Relaxed crystal structures

La2SbBr2 (P-3m1), relaxed in r2SCAN+rVV10:
{"group": "P-3m1", "cell": {"a": 4.485, "c": 9.952}, "sites": [["La", "2d", "1/3", "2/3", 0.1838], ["Sb", "1a", 0, 0, 0], ["Br", "2d", "1/3", "2/3", 0.6431]]}

Nb2CSb2 (P-3m1), relaxed in r2SCAN+rVV10:
{"group": "P-3m1", "cell": {"a": 3.248, "c": 10.592}, "sites": [["Nb", "2d", "1/3", "2/3", 0.1085], ["C", "1a", 0, 0, 0], ["Sb", "2d", "1/3", "2/3", 0.6717]]}

Ta2CSb2 (P-3m1), relaxed in r2SCAN+rVV10:
{"group": "P-3m1", "cell": {"a": 3.237, "c": 10.515}, "sites": [["Ta", "2d", "1/3", "2/3", 0.1089], ["C", "1a", 0, 0, 0], ["Sb", "2d", "1/3", "2/3", 0.6715]]}

Ti2CSb2 (P-3m1), relaxed in r2SCAN+rVV10:
{"group": "P-3m1", "cell": {"a": 3.175, "c": 10.597}, "sites": [["Ti", "2d", "1/3", "2/3", 0.1058], ["C", "1a", 0, 0, 0], ["Sb", "2d", "1/3", "2/3", 0.6767]]}

Hf2CSb2 (P-3m1), relaxed in r2SCAN+rVV10:
{"group": "P-3m1", "cell": {"a": 3.322, "c": 10.876}, "sites": [["Hf", "2d", "1/3", "2/3", 0.1138], ["C", "1a", 0, 0, 0], ["Sb", "2d", "1/3", "2/3", 0.6684]]}

Ti2CSb2 (R-3m), relaxed in r2SCAN+rVV10:
{"group": "R-3m", "cell": {"a": 3.178, "c": 32.139}, "sites": [["C", "3a", 0, 0, 0], ["Ti", "6c", 0, 0, 0.3682], ["Sb", "6c", 0, 0, 0.2268]]}

Ti2CSb2 (I4/mmm), relaxed in r2SCAN+rVV10:
{"group": "I4/mmm", "cell": {"a": 4.168, "c": 12.561}, "sites": [["C", "2a", 0, 0, 0], ["Ti", "4c", 0, 0.5, 0], ["Sb", "4e", 0, 0, 0.3482]]}
